Relaxed point defects in ZnOH (Pmn21)

Each is one defect in a periodic cell, named by the atoms that it adds and removes. Nearby atoms may have rearranged, and its site needn't be the most stable one. Unless it was free, the lattice is the bulk crystal's, which may come from another functional.

One Zn vacancy (H32O32Zn31), relaxed in r2SCANh:
95
Lattice="6.3885 -8.7326 0 12.777 0 0 -6.3885 0 9.165" pbc="T T T"
O 4.8 -2.352 1.025
O 7.977 -2.352 1.025
O 1.598 -2.332 1.009
O 11.179 -2.332 1.009
O 11.188 -7.974 1.125
O 14.367 -7.974 1.125
O 7.988 -7.927 1.13
O 17.566 -7.927 1.13
H 11.155 -4.973 1.073
H 14.399 -4.973 1.073
H 4.875 -4.896 1.235
H 7.902 -4.896 1.235
H 1.602 -3.164 1.512
H 4.757 -3.212 1.482
H 8.02 -3.212 1.482
H 11.175 -3.164 1.512
Zn 11.171 -6.197 2.019
Zn 14.383 -6.197 2.019
Zn 4.793 -6.189 2.081
Zn 7.984 -6.189 2.081
Zn 1.592 -0.784 2.278
Zn 4.725 -0.813 2.263
Zn 8.053 -0.813 2.263
Zn 11.185 -0.784 2.278
O 3.179 -6.447 3.32
O 9.598 -6.447 3.32
O 12.777 -6.435 3.29
O 6.389 -6.465 3.37
H 12.777 -3.856 3.376
H 3.175 -3.806 3.358
H 9.602 -3.806 3.358
O 0 -0.857 3.401
O 3.179 -0.821 3.41
O 6.389 -0.786 3.406
O 9.598 -0.821 3.41
H 12.777 -5.572 3.745
H 3.167 -5.606 3.81
H 9.61 -5.606 3.81
H 6.389 -5.71 3.975
H 6.389 -1.514 4.052
Zn 0 -2.627 4.323
Zn 3.255 -2.612 4.348
Zn 9.522 -2.612 4.348
Zn 6.389 -8.062 4.599
Zn 3.193 -8.004 4.59
Zn 9.584 -8.004 4.59
Zn 12.777 -7.891 4.633
O 4.764 -2.243 5.536
O 8.013 -2.243 5.536
H 4.848 -4.99 5.617
H 7.929 -4.99 5.617
O -1.589 -2.353 5.59
O 1.589 -2.353 5.59
O 4.789 -7.977 5.715
O 7.988 -7.977 5.715
O 11.177 -7.929 5.718
O 14.377 -7.929 5.718
H 1.61 -4.945 5.683
H 11.167 -4.945 5.683
H 5.043 -3.09 5.906
H 7.734 -3.09 5.906
H -1.605 -3.195 6.076
H 1.605 -3.195 6.076
Zn 1.61 -6.165 6.637
Zn 4.802 -6.193 6.597
Zn 7.975 -6.193 6.597
Zn 11.167 -6.165 6.637
Zn 4.803 -0.814 6.847
Zn 7.974 -0.814 6.847
Zn -1.608 -0.821 6.867
Zn 1.608 -0.821 6.867
O 6.389 -6.454 7.889
O 0 -6.421 7.901
O 3.216 -6.433 7.892
O 9.561 -6.433 7.892
H 0 -3.859 7.992
H 3.134 -3.866 8.021
H 9.643 -3.866 8.021
H 6.389 -3.824 7.965
O 0 -0.851 7.993
O -3.201 -0.824 8.003
O 3.201 -0.824 8.003
O 6.389 -0.811 8.006
H 0 -5.574 8.383
H 3.233 -5.587 8.375
H 6.389 -5.617 8.385
H 9.544 -5.587 8.375
Zn -3.207 -2.591 8.888
Zn 0 -2.611 8.904
Zn 3.207 -2.591 8.888
Zn 6.389 -2.585 8.894
Zn 6.389 -8.013 9.143
Zn 0 -7.978 9.158
Zn 3.192 -7.988 9.153
Zn 9.585 -7.988 9.153
